Relaxed surfaces of Be2Mn2Al3Ir5Se16 (P2/m)

Miller indices refer to the conventional cell with roughly a = 7.3 Å, b = 7.4 Å, c = 10.5 Å, beta = 90.4°. A slab's termination, or an adsorbate's site, needn't be the most stable one. Unless it was free, the lattice is the bulk crystal's, which may come from another functional.

A (001) slab (6 Al, 4 Be, 10 Ir, 4 Mn and 32 Se atoms), relaxed in r2SCAN with the first 26 atoms held:
56
Lattice="7.3017 0 0 0 14.8441 0 0 0 24.7937" pbc="T T F"
Se 3.681 3.711 11.037
Se 3.681 11.133 11.037
Ir 5.411 1.88 11.137
Se 7.166 3.711 11.052
Ir 5.411 5.542 11.137
Ir 5.411 9.302 11.137
Se 7.166 11.133 11.052
Ir 5.411 12.964 11.137
Se 3.799 0 11.237
Se 7.03 0 11.216
Se 3.799 7.422 11.237
Se 7.03 7.422 11.216
Be 1.802 3.711 12.435
Be 1.802 11.133 12.435
Se 5.345 1.76 13.635
Se 5.345 5.662 13.635
Se 5.345 9.182 13.635
Se 5.345 13.084 13.635
Ir 3.546 0 13.684
Al 7.197 0 13.684
Se 1.748 1.76 13.733
Se 1.748 5.662 13.733
Ir 3.546 7.422 13.684
Al 7.197 7.422 13.684
Se 1.748 9.182 13.733
Se 1.748 13.084 13.733
Se 1.809 2.177 7.934
Se 1.322 5.749 7.939
Se 1.828 9.587 8.002
Se 1.658 12.957 8.046
Mn 6.689 7.234 8.363
Se 5.156 5.286 8.537
Se 5.644 1.795 8.577
Al 7.3 3.767 8.64
Se 5.508 9.374 8.562
Al 7.297 11.193 8.634
Al 3.391 11.366 8.644
Se 5.37 12.827 8.561
Al 3.771 3.238 8.696
Mn 1.744 0.119 9.533
Mn 1.87 7.598 9.571
Be 5.289 3.769 14.871
Be 5.296 11.148 14.948
Ir 1.701 1.893 16.091
Ir 1.706 5.542 16.108
Ir 1.702 9.276 16.082
Ir 1.705 12.901 16.096
Se 0.068 0.03 16.208
Se 3.356 0.048 16.226
Se 7.195 3.648 16.23
Se 0.097 7.379 16.175
Se 3.323 7.385 16.185
Se 0.018 11.122 16.184
Se 3.492 3.64 16.319
Se 3.387 11.121 16.273
Mn 5.379 1.689 16.496

A (001) slab (6 Al, 4 Be, 10 Ir, 4 Mn and 32 Se atoms), relaxed in r2SCAN with the first 28 atoms held:
56
Lattice="7.3017 0 0 0 14.8441 0 0 0 23.4908" pbc="T T F"
Mn 1.765 0 9.734
Mn 1.765 7.422 9.734
Se 3.681 3.711 11.037
Se 3.681 11.133 11.037
Ir 5.411 1.88 11.137
Se 7.166 3.711 11.052
Ir 5.411 5.542 11.137
Ir 5.411 9.302 11.137
Se 7.166 11.133 11.052
Ir 5.411 12.964 11.137
Se 3.799 0 11.237
Se 7.03 0 11.216
Se 3.799 7.422 11.237
Se 7.03 7.422 11.216
Be 1.802 3.711 12.435
Be 1.802 11.133 12.435
Se 5.345 1.76 13.635
Se 5.345 5.662 13.635
Se 5.345 9.182 13.635
Se 5.345 13.084 13.635
Ir 3.546 0 13.684
Al 7.197 0 13.684
Se 1.748 1.76 13.733
Se 1.748 5.662 13.733
Ir 3.546 7.422 13.684
Al 7.197 7.422 13.684
Se 1.748 9.182 13.733
Se 1.748 13.084 13.733
Se 1.626 1.965 8.073
Se 1.626 5.457 8.073
Se 1.626 9.387 8.073
Se 1.626 12.879 8.073
Mn 6.717 0 8.484
Se 5.326 2.043 8.518
Se 5.326 5.379 8.518
Mn 6.717 7.422 8.484
Se 5.326 9.465 8.518
Se 5.326 12.801 8.518
Al 3.303 3.711 8.65
Al 7.238 3.711 8.654
Al 3.303 11.133 8.65
Al 7.238 11.133 8.654
Be 5.303 3.711 14.994
Be 5.303 11.133 14.994
Ir 1.708 1.913 16.07
Ir 1.708 5.509 16.07
Ir 1.708 9.336 16.07
Ir 1.708 12.931 16.07
Se 0.108 0 16.169
Se 3.326 0 16.19
Se 7.274 3.711 16.192
Se 0.108 7.422 16.169
Se 3.326 7.422 16.19
Se 7.274 11.133 16.192
Se 3.444 3.711 16.304
Se 3.444 11.133 16.304

A (101) slab (12 Al, 8 Be, 20 Ir, 8 Mn and 64 Se atoms), relaxed in r2SCAN with the first 44 atoms held:
112
Lattice="12.8278 0 0 0 14.8441 0 0 0 26.2434" pbc="T T F"
Se 0.036 0 11.347
Se 0.036 7.422 11.347
Se 3.088 1.993 11.516
Se 3.088 5.429 11.516
Se 3.088 9.415 11.516
Se 3.088 12.851 11.516
Se 6.693 0 11.561
Se 9.641 1.76 11.581
Se 0.131 3.711 11.559
Se 6.481 3.711 11.577
Se 9.641 5.662 11.581
Se 6.693 7.422 11.561
Se 9.641 9.182 11.581
Se 0.131 11.133 11.559
Se 6.481 11.133 11.577
Se 9.641 13.084 11.581
Be 10.732 3.711 12.286
Be 10.732 11.133 12.286
Mn 4.307 0 12.368
Mn 4.307 7.422 12.368
Al 8.612 0 13.122
Al 2.198 3.711 13.122
Al 8.612 7.422 13.122
Al 2.198 11.133 13.122
Mn 0.089 0 13.875
Mn 0.089 7.422 13.875
Be 6.492 3.711 13.957
Be 6.492 11.133 13.957
Se 10.531 0 14.683
Se 7.583 1.76 14.662
Se 1.308 1.993 14.728
Se 4.265 3.711 14.684
Se 10.743 3.711 14.667
Se 1.308 5.429 14.728
Se 7.583 5.662 14.662
Se 10.531 7.422 14.683
Se 7.583 9.182 14.662
Se 1.308 9.415 14.728
Se 4.265 11.133 14.684
Se 10.743 11.133 14.667
Se 1.308 12.851 14.728
Se 7.583 13.084 14.662
Se 4.36 0 14.897
Se 4.36 7.422 14.897
Al 12.718 0 7.348
Al 12.718 7.422 7.348
Se 1.973 0 8.695
Se 5.589 1.964 8.66
Se 2.126 3.711 8.743
Se 8.519 3.711 8.737
Se 5.589 5.458 8.66
Se 1.973 7.422 8.695
Se 5.589 9.386 8.66
Se 2.126 11.133 8.743
Se 8.519 11.133 8.737
Se 5.589 12.88 8.66
Se 11.768 1.822 8.777
Be 10.617 3.711 8.765
Se 11.768 5.6 8.777
Se 11.768 9.244 8.777
Be 10.617 11.133 8.765
Se 11.768 13.022 8.777
Se 8.572 0 8.874
Se 8.572 7.422 8.874
Mn 4.438 0 9.519
Mn 4.438 7.422 9.519
Al 4.362 3.711 9.975
Al 4.362 11.133 9.975
Ir 10.697 0 10.142
Ir 1.062 1.885 10.096
Ir 1.062 5.537 10.096
Ir 10.697 7.422 10.142
Ir 1.062 9.307 10.096
Ir 1.062 12.96 10.096
Ir 7.567 1.884 10.171
Ir 7.567 5.538 10.171
Ir 7.567 9.306 10.171
Ir 7.567 12.96 10.171
Ir 6.515 0 16.107
Ir 9.656 1.866 16.054
Ir 9.656 5.556 16.054
Ir 6.515 7.422 16.107
Ir 9.656 9.288 16.054
Ir 9.656 12.978 16.054
Ir 3.34 1.86 16.202
Al 0.169 3.711 16.175
Ir 3.34 5.562 16.202
Ir 3.34 9.282 16.202
Al 0.169 11.133 16.175
Ir 3.34 12.984 16.202
Mn 0.761 0 16.504
Mn 0.761 7.422 16.504
Be 6.227 3.711 17.311
Be 6.227 11.133 17.311
Se 8.631 0 17.371
Se 8.492 3.711 17.367
Se 8.631 7.422 17.371
Se 8.492 11.133 17.367
Se 5.438 1.769 17.548
Se 11.769 1.766 17.535
Se 2.277 3.711 17.536
Se 5.438 5.653 17.548
Se 11.769 5.656 17.535
Se 5.438 9.191 17.548
Se 11.769 9.188 17.535
Se 2.277 11.133 17.536
Se 5.438 13.075 17.548
Se 11.769 13.078 17.535
Se 2.711 0 17.805
Se 2.711 7.422 17.805
Al 10.671 3.711 18.016
Al 10.671 11.133 18.016

A (10-1) slab (12 Al, 8 Be, 20 Ir, 8 Mn and 64 Se atoms, net moment 1.6 μB), relaxed in r2SCAN with the first 44 atoms held:
112
Lattice="12.708 0 0 0 14.8441 0 0 0 25.6254" pbc="T T F"
Se 2.007 0 11.43
Se 2.007 7.422 11.43
Se 8.076 0 11.583
Se 11.688 1.993 11.559
Se 1.948 3.711 11.634
Se 8.308 3.711 11.568
Se 11.688 5.429 11.559
Se 8.076 7.422 11.583
Se 11.688 9.415 11.559
Se 1.948 11.133 11.634
Se 8.308 11.133 11.568
Se 11.688 12.851 11.559
Se 5.225 1.76 11.668
Se 5.225 5.662 11.668
Se 5.225 9.182 11.668
Se 5.225 13.084 11.668
Mn 10.467 0 12.409
Be 4.186 3.711 12.447
Mn 10.467 7.422 12.409
Be 4.186 11.133 12.447
Ir 6.203 0 13.178
Al 12.557 3.711 13.178
Ir 6.203 7.422 13.178
Al 12.557 11.133 13.178
Mn 1.939 0 13.947
Be 8.22 3.711 13.908
Mn 1.939 7.422 13.947
Be 8.22 11.133 13.908
Se 7.181 1.76 14.688
Se 10.457 3.711 14.722
Se 7.181 5.662 14.688
Se 7.181 9.182 14.688
Se 10.457 11.133 14.722
Se 7.181 13.084 14.688
Se 4.33 0 14.772
Se 0.717 1.993 14.796
Se 4.097 3.711 14.788
Se 0.717 5.429 14.796
Se 4.33 7.422 14.772
Se 0.717 9.415 14.796
Se 4.097 11.133 14.788
Se 0.717 12.851 14.796
Se 10.399 0 14.926
Se 10.399 7.422 14.926
Al 8.303 3.724 7.36
Al 8.303 11.12 7.36
Ir 4.142 0 8.202
Ir 4.189 7.422 8.188
Se 2.84 5.448 8.348
Se 2.84 9.396 8.348
Se 2.875 2.03 8.361
Se 2.875 12.814 8.361
Se 0.262 0 8.596
Be 4.081 3.752 8.643
Se 0.225 7.422 8.606
Be 4.081 11.092 8.643
Se 6.446 0 8.677
Se 9.286 1.924 8.731
Se 9.307 5.506 8.736
Se 6.499 7.422 8.662
Se 9.307 9.338 8.736
Se 9.286 12.92 8.731
Se 6.254 3.714 8.81
Se 12.631 3.709 8.788
Se 6.254 11.13 8.81
Se 12.631 11.135 8.788
Mn 10.785 0 9.571
Mn 10.766 7.422 9.619
Ir 1.047 1.886 10.084
Al 10.49 3.709 10.113
Ir 1.034 5.541 10.081
Ir 1.034 9.303 10.081
Al 10.49 11.135 10.113
Ir 1.047 12.959 10.084
Ir 7.225 1.847 10.17
Ir 7.243 5.569 10.173
Ir 7.243 9.275 10.173
Ir 7.225 12.997 10.17
Al 4.116 0 10.5
Al 4.122 7.422 10.488
Ir 5.159 1.879 16.174
Ir 11.4 1.862 16.228
Ir 5.158 5.543 16.173
Ir 11.4 5.56 16.228
Ir 5.158 9.301 16.173
Ir 11.4 9.284 16.228
Ir 5.159 12.965 16.174
Ir 11.4 12.982 16.228
Al 1.933 3.71 16.339
Al 1.933 11.134 16.339
Al 8.288 0 16.395
Al 8.288 7.422 16.395
Mn 1.862 0 16.808
Mn 1.864 7.422 16.808
Be 8.332 3.711 17.391
Be 8.332 11.133 17.391
Se 6.106 0 17.528
Se 6.173 3.711 17.517
Se 6.105 7.422 17.528
Se 6.173 11.133 17.517
Se 12.25 0 17.624
Se 3.15 1.923 17.632
Se 12.448 3.711 17.571
Se 3.149 5.497 17.631
Se 12.251 7.422 17.623
Se 3.149 9.347 17.631
Se 12.448 11.133 17.571
Se 3.15 12.921 17.632
Se 9.352 1.854 17.675
Se 9.352 5.569 17.675
Se 9.352 9.275 17.675
Se 9.352 12.991 17.675

A (110) slab (12 Al, 8 Be, 20 Ir, 8 Mn and 64 Se atoms), relaxed in r2SCAN with the first 52 atoms held:
112
Lattice="10.4742 0 0 0.1461 20.8227 0 0 0 24.73" pbc="T T F"
Se 2.413 8.182 10.904
Se 2.486 18.594 10.904
Se 10.432 0.126 11.02
Se 7.77 2.857 11.026
Se 5.383 5.32 10.972
Se 10.505 10.538 11.02
Se 7.843 13.268 11.026
Se 5.456 15.731 10.972
Ir 2.456 0.241 11.074
Se 2.558 2.776 11.108
Al 5.164 2.816 11.067
Ir 7.873 5.391 11.06
Se 10.371 5.506 11.115
Ir 10.438 8.022 11.067
Ir 2.529 10.652 11.074
Se 2.631 13.187 11.108
Al 5.237 13.228 11.067
Ir 7.946 15.803 11.06
Se 10.444 15.918 11.115
Ir 10.511 18.433 11.067
Se 4.945 0.313 11.163
Se 7.988 7.861 11.231
Se 5.018 10.724 11.163
Se 8.061 18.273 11.231
Be 9.133 1.488 12.417
Mn 3.895 6.746 12.365
Be 9.206 11.9 12.417
Mn 3.968 17.157 12.365
Se 7.935 5.596 13.534
Se 8.008 16.007 13.534
Se 2.538 0.332 13.593
Se 4.945 2.762 13.572
Ir 2.456 2.852 13.642
Se 10.371 8.016 13.584
Se 2.612 10.743 13.593
Se 5.018 13.173 13.572
Ir 2.529 13.263 13.642
Se 10.444 18.427 13.584
Se 7.717 0.18 13.747
Al 5.128 0.256 13.67
Al 10.401 5.462 13.67
Ir 7.873 8.072 13.697
Se 7.79 10.592 13.747
Al 5.201 10.668 13.67
Al 10.474 15.873 13.67
Ir 7.946 18.484 13.697
Se 10.432 2.908 13.756
Se 2.393 5.328 13.806
Se 5.383 8.162 13.768
Se 10.505 13.319 13.756
Se 2.466 15.739 13.806
Se 5.456 18.573 13.768
Se 7.881 0.351 8.13
Se 4.969 7.85 8.076
Se 5.08 18.504 8.139
Se 8.103 10.826 8.159
Mn 4.763 0.331 8.302
Se 10.377 2.82 8.3
Se 10.508 13.273 8.323
Se 2.76 15.883 8.341
Se 2.591 5.376 8.354
Se 7.805 15.727 8.444
Se 2.284 0.018 8.498
Se 5.427 2.821 8.473
Se 7.708 5.255 8.481
Se 10.518 8.047 8.478
Se 2.454 10.386 8.507
Se 5.534 13.211 8.474
Ir 2.627 18.361 8.549
Se 0.136 18.495 8.469
Ir 7.904 2.788 8.611
Al 5.011 5.502 8.621
Ir 2.533 7.89 8.555
Al 10.495 10.844 8.647
Ir 8.017 13.238 8.638
Al 5.171 15.602 8.619
Al 10.243 0.429 8.66
Be 9.256 6.566 9.438
Mn 6.491 9.347 9.526
Be 9.328 16.988 9.459
Be 1.291 4.048 9.649
Be 1.419 14.432 9.634
Mn 6.683 19.671 9.704
Mn 6.495 4.219 15.033
Be 1.26 9.447 15.004
Be 1.312 19.821 15.015
Mn 6.44 14.604 15.203
Ir 7.795 0.242 16.108
Ir 10.374 2.814 16.114
Se 2.354 3.021 16.14
Ir 2.557 5.5 16.148
Al 5.112 8.451 16.136
Ir 7.88 10.644 16.106
Ir 10.518 13.228 16.091
Ir 2.607 15.96 16.134
Se 0.074 5.329 16.175
Se 7.643 8.159 16.234
Se 5.393 10.819 16.249
Se 2.518 13.456 16.159
Se 0.145 15.716 16.16
Al 5.156 18.385 16.156
Se 7.746 18.602 16.211
Se 5.317 0.277 16.277
Se 10.276 0.314 16.284
Se 2.689 7.996 16.331
Se 10.394 10.71 16.29
Se 8.095 13.066 16.323
Se 2.662 18.49 16.29
Se 7.955 2.68 16.354
Mn 4.827 2.742 16.651
Se 4.997 5.265 16.734
Se 5.027 16.042 16.74

A (100) slab (12 Al, 8 Be, 20 Ir, 8 Mn and 64 Se atoms), relaxed in r2SCAN with the first 56 atoms held:
112
Lattice="10.4742 0 0 0 14.8441 0 0 0 27.3028" pbc="T T F"
Mn 3.895 0 10.82
Se 10.371 1.76 10.798
Ir 7.873 1.88 10.839
Se 5.383 1.993 10.827
Be 1.195 3.711 10.757
Se 5.383 5.429 10.827
Ir 7.873 5.542 10.839
Se 10.371 5.662 10.798
Mn 3.895 7.422 10.82
Se 10.371 9.182 10.798
Ir 7.873 9.302 10.839
Se 5.383 9.415 10.827
Be 1.195 11.133 10.757
Se 5.383 12.851 10.827
Ir 7.873 12.964 10.839
Se 10.371 13.084 10.798
Se 7.935 0 12.459
Se 7.935 7.422 12.459
Se 7.77 3.711 12.593
Se 7.77 11.133 12.593
Al 10.401 0 12.65
Se 2.558 3.711 12.708
Al 5.164 3.711 12.65
Al 10.401 7.422 12.65
Se 2.558 11.133 12.708
Al 5.164 11.133 12.65
Se 2.393 0 12.841
Se 2.393 7.422 12.841
Mn 6.433 0 14.481
Se 10.432 1.76 14.503
Ir 2.456 1.88 14.461
Se 4.945 1.993 14.474
Be 9.133 3.711 14.544
Se 4.945 5.429 14.474
Ir 2.456 5.542 14.461
Se 10.432 5.662 14.503
Mn 6.433 7.422 14.481
Se 10.432 9.182 14.503
Ir 2.456 9.302 14.461
Se 4.945 9.415 14.474
Be 9.133 11.133 14.544
Se 4.945 12.851 14.474
Ir 2.456 12.964 14.461
Se 10.432 13.084 14.503
Se 2.34 0 16.072
Se 2.34 7.422 16.072
Se 2.538 3.711 16.193
Se 2.538 11.133 16.193
Ir 10.365 0 16.301
Al 5.128 3.711 16.301
Ir 10.365 7.422 16.301
Al 5.128 11.133 16.301
Se 7.717 3.711 16.409
Se 7.717 11.133 16.409
Se 7.915 0 16.53
Se 7.915 7.422 16.53
Se 4.942 2.002 7.055
Se 4.942 5.42 7.055
Se 4.942 9.424 7.055
Se 4.942 12.842 7.055
Se 0.057 1.851 7.241
Se 0.057 5.571 7.241
Se 0.057 9.273 7.241
Se 0.057 12.994 7.241
Ir 2.499 2.045 7.421
Ir 2.498 5.377 7.421
Ir 2.498 9.467 7.421
Ir 2.499 12.799 7.421
Be 9.671 3.711 7.928
Be 9.671 11.133 7.928
Mn 5.667 0 8.241
Mn 5.667 7.422 8.241
Se 2.383 0 8.651
Se 2.383 7.422 8.651
Al 5.302 3.711 8.812
Al 5.302 11.133 8.812
Ir 10.454 0 8.965
Se 2.708 3.711 9.035
Ir 10.454 7.422 8.965
Se 2.708 11.133 9.035
Se 7.991 0 9.223
Se 7.835 3.711 9.16
Se 7.991 7.422 9.223
Se 7.835 11.133 9.16
Se 10.278 1.886 18.046
Se 10.278 5.536 18.046
Se 10.278 9.308 18.046
Se 10.278 12.958 18.046
Se 5.286 1.828 18.052
Be 1.342 3.711 18.128
Se 5.286 5.594 18.052
Se 5.286 9.25 18.052
Be 1.342 11.133 18.128
Se 5.286 13.016 18.052
Ir 7.768 1.881 18.158
Ir 7.768 5.541 18.158
Ir 7.768 9.303 18.158
Ir 7.768 12.963 18.158
Mn 3.5 0 18.406
Mn 3.5 7.422 18.406
Al 10.472 0 19.528
Al 4.929 3.711 19.485
Al 10.472 7.422 19.528
Al 4.929 11.133 19.485
Se 7.997 0 19.848
Se 7.997 7.422 19.848
Se 7.459 3.711 19.886
Se 7.459 11.133 19.886
Se 2.565 3.711 19.99
Se 2.565 11.133 19.99
Se 2.164 0 20.465
Se 2.164 7.422 20.465
